Relaxed structures: Pa-3 PtP2(100) on I4/mmm Ba2SnO4(001)

1 cell of PtP2(100) on 2 of Ba2SnO4(001), with [001] along [1-10]; the film is strained by +2.6% and +2.6% in the plane and −0.8% along its normal. The learned potential PET-MAD placed the film on the substrate, for up to three pairs of terminations. DFT then relaxed up to 6 Å on each side of the interface, with the rest of the substrate held and the rest of the film rigid, and the same atoms of each slab alone.

The interface (12 Ba, 24 O, 32 P, 16 Pt and 6 Sn atoms), relaxed in r2SCAN+rVV10:
90
Lattice="4.1438 4.1438 0 -4.1438 4.1438 0 0 0 56" pbc="T T F"
O -0.004 0.003 7.588
O -0.004 4.147 7.588
Ba -2.071 2.072 7.685
Ba 2.072 2.072 7.685
O -0.002 2.074 9.63
O -2.075 4.144 9.629
Sn -0.004 4.145 9.627
O 2.069 4.144 9.629
Sn 4.14 4.145 9.627
O -0.002 6.217 9.63
Ba 2.067 2.071 11.572
Ba 2.067 6.215 11.572
O -0.001 0.005 11.696
O -0.001 4.149 11.696
O -2.072 2.072 14.192
O 2.072 2.072 14.192
Ba 0 0 14.317
Ba 0 4.144 14.317
Sn -2.072 2.072 16.263
O 0 2.072 16.263
Sn 2.072 2.072 16.263
O -2.072 4.144 16.263
O 2.072 4.144 16.263
O 0 6.216 16.263
Ba 0 0 18.21
Ba 0 4.144 18.21
O -2.072 2.072 18.334
O 2.072 2.072 18.334
O -0.039 4.199 20.747
O -4.086 4.105 20.899
Ba -2.065 2.084 20.982
Ba -2.052 6.217 21.002
Sn 0.014 4.152 22.761
O 0.035 2.127 22.898
O 2.039 4.151 22.893
Sn -4.117 4.148 22.974
O -2.002 4.149 23.032
O 0.029 6.168 23.036
O 4.034 4.23 24.928
Ba -1.955 2.022 24.987
Ba -1.993 6.259 25.209
O -0.042 3.786 25.943
P -0.121 3.978 27.553
P 0.89 7.061 27.699
Pt -2.203 4.956 28.21
Pt 1.886 5.003 28.254
P -0.146 1.958 28.609
P -1.114 7.057 28.646
P -2.33 3.985 30.402
P 0.864 4.942 30.406
Pt -0.265 2.867 30.959
Pt -0.283 7.002 30.992
P 2.719 4.932 31.576
P -2.341 5.845 31.569
P -0.294 3.763 33.193
P 0.621 6.993 33.192
Pt -2.364 4.919 33.806
Pt 1.78 4.921 33.805
P -0.29 1.935 34.419
P -1.206 6.992 34.419
P -2.361 4.006 36.026
P 0.866 4.922 36.024
Pt -0.292 2.849 36.639
Pt -0.292 6.993 36.639
P 2.693 4.921 37.252
P -2.366 5.834 37.253
P -0.294 3.763 38.862
P 0.621 6.993 38.86
Pt -2.364 4.919 39.475
Pt 1.78 4.921 39.474
P -0.29 1.935 40.087
P -1.206 6.992 40.087
P -2.361 4.006 41.695
P 0.866 4.922 41.693
Pt -0.292 2.849 42.308
Pt -0.292 6.993 42.308
P 2.693 4.921 42.921
P -2.366 5.834 42.921
P -0.293 3.781 44.533
P 0.639 6.994 44.533
Pt -2.362 4.917 45.125
Pt 1.774 4.926 45.123
P -0.293 1.923 45.702
P -1.223 6.995 45.699
P -2.336 4.013 47.472
P 0.864 4.95 47.472
Pt -0.241 2.823 47.843
Pt -0.321 7.048 47.839
P 1.814 1.855 48.465
P 2.855 4.958 48.457

The strained slab of Pa-3 PtP2(100) alone (32 P and 16 Pt atoms), relaxed in r2SCAN+rVV10:
48
Lattice="4.1438 4.1438 0 -4.1438 4.1438 0 0 0 34.56" pbc="T T F"
P -0.102 4.014 6.854
P 0.927 7.129 6.854
Pt -2.171 4.987 7.52
Pt 1.898 5.059 7.52
P -0.126 2.043 7.89
P -1.044 7.106 7.889
P -2.287 4.018 9.597
P 0.93 4.942 9.598
Pt -0.204 2.866 10.19
Pt -0.22 7.028 10.189
P 2.783 4.942 10.794
P -2.288 5.871 10.794
P -0.224 3.779 12.416
P 0.691 7.009 12.415
Pt -2.293 4.936 13.029
Pt 1.851 4.937 13.028
P -0.22 1.951 13.641
P -1.136 7.008 13.641
P -2.291 4.022 15.249
P 0.936 4.938 15.247
Pt -0.222 2.865 15.862
Pt -0.221 7.01 15.862
P 2.763 4.937 16.475
P -2.296 5.851 16.476
P -0.224 3.779 18.084
P 0.691 7.009 18.083
Pt -2.293 4.936 18.698
Pt 1.851 4.937 18.697
P -0.22 1.951 19.31
P -1.136 7.008 19.31
P -2.291 4.022 20.918
P 0.936 4.938 20.916
Pt -0.222 2.865 21.531
Pt -0.221 7.01 21.53
P 2.763 4.937 22.143
P -2.296 5.851 22.144
P -0.223 3.798 23.756
P 0.709 7.011 23.756
Pt -2.292 4.933 24.348
Pt 1.844 4.942 24.346
P -0.222 1.939 24.925
P -1.153 7.011 24.922
P -2.266 4.029 26.695
P 0.935 4.966 26.695
Pt -0.171 2.839 27.066
Pt -0.251 7.065 27.062
P 2.926 4.974 27.68
P -2.26 6.015 27.688
